Relaxed structures from a DFT study of a 5-layer stack of WS2 in AbA BcB CaC AcA CbC stacking; sites lettered from the bottom, anions in capitals

They can include metastable forms, forms that only their symmetry keeps from distorting, and reference structures, such as a clean host or a free molecule. Many lattices were held, and may come from another functional.

A free-standing sheet (10 S and 5 W atoms), relaxed in r2SCAN+rVV10:
15
Lattice="2.7482 -1.5867 0 2.7482 1.5867 0 0 0 43" pbc="T T F"
S 0 0 7.424
W 1.832 0 8.988
S 0 0 10.553
S 1.832 0 13.683
W 3.664 0 15.247
S 1.832 0 16.812
S 3.664 0 19.931
W 0 0 21.496
S 3.664 0 23.061
S 0 0 26.189
W 3.664 0 27.755
S 0 0 29.319
S 3.664 0 32.449
W 1.832 0 34.014
S 3.664 0 35.579

A free-standing sheet (10 S and 5 W atoms), relaxed in rev-vdW-DF2:
15
Lattice="2.7455 -1.5851 0 2.7455 1.5851 0 0 0 43" pbc="T T F"
S 0 0 7.501
W 1.83 0 9.079
S 0 0 10.659
S 1.83 0 13.71
W 3.661 0 15.288
S 1.83 0 16.868
S 3.661 0 19.918
W 0 0 21.497
S 3.661 0 23.077
S 0 0 26.133
W 3.661 0 27.712
S 0 0 29.292
S 3.661 0 32.343
W 1.83 0 33.922
S 3.661 0 35.501

A free-standing sheet (10 S and 5 W atoms), relaxed in optB86b-vdW:
15
Lattice="2.7439 -1.5842 0 2.7439 1.5842 0 0 0 43" pbc="T T F"
S 0 0 7.464
W 1.829 0 9.043
S 0 0 10.624
S 1.829 0 13.691
W 3.659 0 15.27
S 1.829 0 16.851
S 3.659 0 19.916
W 0 0 21.495
S 3.659 0 23.076
S 0 0 26.151
W 3.659 0 27.731
S 0 0 29.311
S 3.659 0 32.379
W 1.829 0 33.959
S 3.659 0 35.538

A free-standing sheet (10 S and 5 W atoms), relaxed in LDA:
15
Lattice="2.7114 -1.5654 0 2.7114 1.5654 0 0 0 43" pbc="T T F"
S 0 0 7.788
W 1.808 0 9.353
S 0 0 10.919
S 1.808 0 13.856
W 3.615 0 15.421
S 1.808 0 16.988
S 3.615 0 19.928
W 0 0 21.494
S 3.615 0 23.061
S 0 0 26.014
W 3.615 0 27.58
S 0 0 29.147
S 3.615 0 32.085
W 1.808 0 33.651
S 3.615 0 35.216
